Relaxed structures: F-43m BAs(110) on Pnma LaScO3(001)

3 cells of BAs(110) on 1 of LaScO3(001), with [1-1-2] along [100]; the film is strained by −1.2% and −2.4% in the plane and +0.6% along its normal. The learned potential PET-MAD placed the film on the substrate, for up to three pairs of terminations. DFT then relaxed up to 6 Å on each side of the interface, with the rest of the substrate held and the rest of the film rigid, and the same atoms of each slab alone.

The interface (42 As, 42 B, 14 La, 42 O and 14 Sc atoms), relaxed in r2SCAN+rVV10:
154
Lattice="5.7861 0 0 0 8.0829 0 0 0 56" pbc="T T F"
O 3.635 0.083 6.607
O 1.977 3.937 6.675
O 0.246 6.12 7.117
La 2.69 6.165 7.517
La 3.037 2.162 7.566
Sc 0.191 4.121 7.592
Sc 5.449 8.001 7.565
O 5.593 2.027 7.847
O 4.074 4.418 8.641
O 4.284 7.495 9.05
O 1.315 7.734 9.091
O 1.11 4.314 9.348
O 2.726 2.021 9.876
La 0.249 2.026 10.43
Sc 2.928 4.052 10.414
La 5.61 6.052 10.351
Sc 2.899 8.072 10.435
O 3.047 6.041 10.997
O 4.627 3.619 11.544
O 4.588 0.496 11.624
O 1.713 0.427 12.087
O 1.713 3.614 12.087
O 0.188 6.062 12.68
Sc 0 0 13.244
La 3.147 2.021 13.181
Sc 0 4.041 13.244
La 2.639 6.062 13.306
O 5.598 2.021 13.808
O 4.073 4.469 14.4
O 4.073 7.655 14.4
O 1.18 4.469 14.923
O 1.18 7.655 14.923
O 2.705 2.021 15.516
La 5.532 6.062 16.018
Sc 2.893 0 16.08
La 0.254 2.021 16.142
Sc 2.893 4.041 16.08
O 3.081 6.062 16.644
O 4.606 0.427 17.237
O 4.606 3.614 17.237
O 1.713 0.427 17.759
O 1.713 3.614 17.759
O 0.188 6.062 18.352
Sc 0 0 18.916
La 3.147 2.021 18.854
Sc 0 4.041 18.916
La 2.639 6.062 18.978
O 5.598 2.021 19.48
O 4.073 4.469 20.073
O 4.073 7.655 20.073
O 1.165 4.441 20.606
O 1.18 7.661 20.565
O 2.747 2.035 21.22
Sc 2.881 4.058 21.715
La 5.537 6.074 21.723
Sc 2.883 8.069 21.722
La 0.23 1.989 21.847
O 3.038 6.061 22.244
O 4.617 3.722 22.895
O 4.537 0.301 23.013
O 1.629 0.5 23.263
O 1.775 3.703 23.506
O 0.242 6.065 24.033
La 3.191 2.002 24.407
Sc 5.768 4.018 24.561
La 2.704 5.979 24.591
Sc 0.163 0.033 24.652
O 5.579 2.021 24.875
O 4.046 4.471 25.756
O 1.791 7.744 25.851
B 4.518 5.098 26.986
As 4.465 7.249 26.982
As 0.765 4.606 27.105
B 2.475 7.93 27.111
As 2.607 1.883 27.256
B 0.808 2.655 27.509
As 3.572 4.553 28.813
As 1.569 7.224 28.823
B 5.405 7.845 28.781
As 5.413 1.804 28.86
B 3.531 2.542 28.934
B 1.639 5.204 28.882
As 0.636 4.525 30.538
B 4.494 5.201 30.53
As 4.472 7.225 30.519
B 2.534 7.886 30.529
As 2.554 1.833 30.568
B 0.631 2.494 30.558
As 5.448 1.836 32.234
B 3.514 2.496 32.235
As 3.52 4.53 32.234
B 1.585 5.191 32.235
As 1.591 7.225 32.234
B 5.442 7.885 32.235
As 2.555 1.836 33.935
B 0.621 2.496 33.936
As 0.626 4.53 33.935
B 4.478 5.191 33.936
As 4.484 7.225 33.935
B 2.549 7.885 33.936
As 5.448 1.836 35.636
B 3.514 2.496 35.637
As 3.52 4.53 35.636
B 1.585 5.191 35.637
As 1.591 7.225 35.636
B 5.442 7.885 35.637
As 2.555 1.836 37.337
B 0.621 2.496 37.338
As 0.626 4.53 37.337
B 4.478 5.191 37.338
As 4.484 7.225 37.337
B 2.549 7.885 37.338
As 5.448 1.836 39.038
B 3.514 2.496 39.039
As 3.52 4.53 39.038
B 1.585 5.191 39.039
As 1.591 7.225 39.038
B 5.442 7.885 39.039
As 2.555 1.836 40.739
B 0.621 2.496 40.739
As 0.626 4.53 40.739
B 4.478 5.191 40.739
As 4.484 7.225 40.739
B 2.549 7.885 40.739
As 5.448 1.836 42.439
B 3.514 2.496 42.44
As 3.52 4.53 42.439
B 1.585 5.191 42.44
As 1.591 7.225 42.439
B 5.442 7.885 42.44
As 2.555 1.836 44.14
B 0.621 2.496 44.141
As 0.626 4.53 44.14
B 4.478 5.191 44.141
As 4.484 7.225 44.14
B 2.549 7.885 44.141
As 5.449 1.843 45.842
B 3.513 2.502 45.822
As 3.521 4.537 45.842
B 1.584 5.196 45.822
As 1.592 7.231 45.842
B 5.442 7.89 45.822
As 2.543 1.834 47.535
As 0.615 4.528 47.535
As 4.472 7.223 47.535
B 0.622 2.501 47.559
B 4.479 5.195 47.559
B 2.55 7.889 47.559
B 3.745 2.671 48.875
B 1.816 5.366 48.875
B 5.673 8.06 48.875
As 5.525 1.905 49.426
As 3.596 4.6 49.426
As 1.668 7.294 49.426

The strained slab of F-43m BAs(110) alone (42 As and 42 B atoms), relaxed in r2SCAN+rVV10:
84
Lattice="5.7861 0 0 0 8.0829 0 0 0 35.84" pbc="T T F"
As 2.653 1.936 6.667
As 0.723 4.63 6.667
As 4.581 7.324 6.668
B 2.797 0.008 7.224
B 0.868 2.702 7.224
B 4.725 5.396 7.224
As 5.449 1.852 8.568
B 3.525 2.52 8.551
As 3.52 4.547 8.568
B 1.596 5.214 8.551
As 1.592 7.241 8.568
B 5.454 7.908 8.551
As 2.567 1.858 10.256
B 0.635 2.522 10.282
As 0.638 4.552 10.256
B 4.492 5.217 10.282
As 4.496 7.247 10.256
B 2.563 7.911 10.282
As 5.456 1.856 11.965
B 3.521 2.516 11.965
As 3.527 4.55 11.965
B 1.592 5.21 11.965
As 1.598 7.244 11.965
B 5.45 7.904 11.965
As 2.563 1.856 13.665
B 0.628 2.516 13.666
As 0.634 4.55 13.665
B 4.485 5.21 13.666
As 4.491 7.244 13.665
B 2.557 7.904 13.666
As 5.456 1.856 15.366
B 3.521 2.516 15.367
As 3.527 4.55 15.366
B 1.592 5.21 15.367
As 1.598 7.244 15.366
B 5.45 7.904 15.367
As 2.563 1.856 17.067
B 0.628 2.516 17.068
As 0.634 4.55 17.067
B 4.485 5.21 17.068
As 4.491 7.244 17.067
B 2.557 7.904 17.068
As 5.456 1.856 18.768
B 3.521 2.516 18.769
As 3.527 4.55 18.768
B 1.592 5.21 18.769
As 1.598 7.244 18.768
B 5.45 7.904 18.769
As 2.563 1.856 20.469
B 0.628 2.516 20.47
As 0.634 4.55 20.469
B 4.485 5.21 20.47
As 4.491 7.244 20.469
B 2.557 7.904 20.47
As 5.456 1.856 22.17
B 3.521 2.516 22.171
As 3.527 4.55 22.17
B 1.592 5.21 22.171
As 1.598 7.244 22.17
B 5.45 7.904 22.171
As 2.563 1.856 23.871
B 0.628 2.516 23.871
As 0.634 4.55 23.871
B 4.485 5.21 23.871
As 4.491 7.244 23.871
B 2.557 7.904 23.871
As 5.457 1.863 25.573
B 3.521 2.521 25.552
As 3.528 4.557 25.573
B 1.592 5.216 25.552
As 1.599 7.251 25.573
B 5.449 7.91 25.552
As 2.551 1.854 27.265
B 0.629 2.521 27.289
As 0.622 4.548 27.265
B 4.486 5.215 27.289
As 4.479 7.242 27.265
B 2.558 7.909 27.289
B 3.752 2.691 28.606
B 1.823 5.385 28.606
B 5.681 8.08 28.606
As 5.533 1.925 29.156
As 3.604 4.619 29.156
As 1.675 7.314 29.156

The interface (42 As, 42 B, 14 La, 42 O and 14 Sc atoms), relaxed in r2SCAN+rVV10:
154
Lattice="5.7861 0 0 0 8.0829 0 0 0 56" pbc="T T F"
O 2.027 0.126 6.74
O 2.025 3.919 6.736
O 0.11 6.065 7.181
La 2.761 6.067 7.479
La 3.05 2.028 7.553
Sc 0.2 4.091 7.637
Sc 0.201 8.038 7.638
O 5.535 2.023 7.779
O 4.121 4.442 8.745
O 4.125 7.679 8.748
O 1.122 4.363 9.372
O 1.125 7.756 9.369
O 2.673 2.022 9.849
La 5.508 6.062 10.323
Sc 2.917 4.045 10.409
Sc 2.918 8.081 10.409
La 0.252 2.023 10.473
O 3.098 6.063 10.968
O 4.594 0.462 11.582
O 4.593 3.58 11.582
O 1.713 0.427 12.083
O 1.713 3.614 12.083
O 0.188 6.062 12.675
Sc 0 0 13.24
La 3.147 2.021 13.177
Sc 0 4.041 13.24
La 2.639 6.062 13.302
O 5.598 2.021 13.804
O 4.073 4.469 14.396
O 4.073 7.655 14.396
O 1.18 4.469 14.919
O 1.18 7.655 14.919
O 2.705 2.021 15.512
La 5.532 6.062 16.014
Sc 2.893 0 16.076
La 0.254 2.021 16.138
Sc 2.893 4.041 16.076
O 3.081 6.062 16.64
O 4.606 0.427 17.233
O 4.606 3.614 17.233
O 1.713 0.427 17.755
O 1.713 3.614 17.755
O 0.188 6.062 18.348
La 3.147 2.021 18.85
Sc 0 0 18.912
Sc 0 4.041 18.912
La 2.639 6.062 18.974
O 5.598 2.021 19.476
O 4.073 4.469 20.069
O 4.073 7.655 20.069
O 1.188 4.458 20.567
O 1.174 7.682 20.59
O 2.721 2.015 21.209
Sc 2.891 4.05 21.715
La 5.533 6.06 21.683
La 0.24 2.005 21.8
Sc 2.868 8.073 21.76
O 3.065 6.061 22.232
O 4.619 3.61 22.915
O 4.554 0.46 22.979
O 1.604 0.454 23.448
O 1.66 3.625 23.373
O 0.153 6.082 23.975
La 3.137 2.07 24.371
Sc 0.057 4.103 24.608
La 2.657 6.014 24.622
Sc 5.697 8.044 24.691
O 5.508 2.009 25.521
O 4.08 4.466 25.585
O 3.93 7.654 25.707
B 1.103 5 26.846
B 5.041 2.26 26.922
As 1.177 7.082 26.961
B 3.208 7.807 26.971
As 3.006 1.734 27.153
As 5.013 4.279 27.21
As 0.208 1.631 28.685
As 2.033 4.37 28.652
B 3.967 5.044 28.748
As 4.086 7.064 28.686
B 0.249 7.694 28.712
B 2.104 2.356 28.808
As 3.079 1.67 30.44
B 5.008 2.318 30.386
As 4.989 4.351 30.414
B 1.136 5.032 30.391
As 1.169 7.053 30.411
B 3.102 7.72 30.393
As 0.18 1.669 32.1
B 2.114 2.329 32.101
As 2.108 4.363 32.1
B 4.043 5.023 32.101
As 4.037 7.058 32.1
B 0.186 7.718 32.101
As 3.073 1.669 33.801
B 5.007 2.329 33.802
As 5.002 4.363 33.801
B 1.15 5.023 33.802
As 1.144 7.058 33.801
B 3.079 7.718 33.802
As 0.18 1.669 35.502
B 2.114 2.329 35.503
As 2.108 4.363 35.502
B 4.043 5.023 35.503
As 4.037 7.058 35.502
B 0.186 7.718 35.503
As 3.073 1.669 37.203
B 5.007 2.329 37.204
As 5.002 4.363 37.203
B 1.15 5.023 37.204
As 1.144 7.058 37.203
B 3.079 7.718 37.204
As 0.18 1.669 38.904
B 2.114 2.329 38.904
As 2.108 4.363 38.904
B 4.043 5.023 38.904
As 4.037 7.058 38.904
B 0.186 7.718 38.904
As 3.073 1.669 40.605
B 5.007 2.329 40.605
As 5.002 4.363 40.605
B 1.15 5.023 40.605
As 1.144 7.058 40.605
B 3.079 7.718 40.605
As 0.18 1.669 42.305
B 2.114 2.329 42.306
As 2.108 4.363 42.305
B 4.043 5.023 42.306
As 4.037 7.058 42.305
B 0.186 7.718 42.306
As 3.073 1.669 44.006
B 5.007 2.329 44.007
As 5.002 4.363 44.006
B 1.15 5.023 44.007
As 1.144 7.058 44.006
B 3.079 7.718 44.007
As 0.179 1.676 45.708
B 2.115 2.334 45.687
As 2.107 4.37 45.708
B 4.043 5.029 45.687
As 4.036 7.064 45.708
B 0.186 7.723 45.687
As 3.084 1.667 47.401
B 5.006 2.334 47.425
As 5.013 4.361 47.401
B 1.149 5.028 47.425
As 1.156 7.055 47.401
B 3.078 7.722 47.425
B 1.883 2.504 48.741
B 3.812 5.199 48.741
B 5.741 7.893 48.741
As 0.103 1.738 49.292
As 2.031 4.433 49.292
As 3.96 7.127 49.292
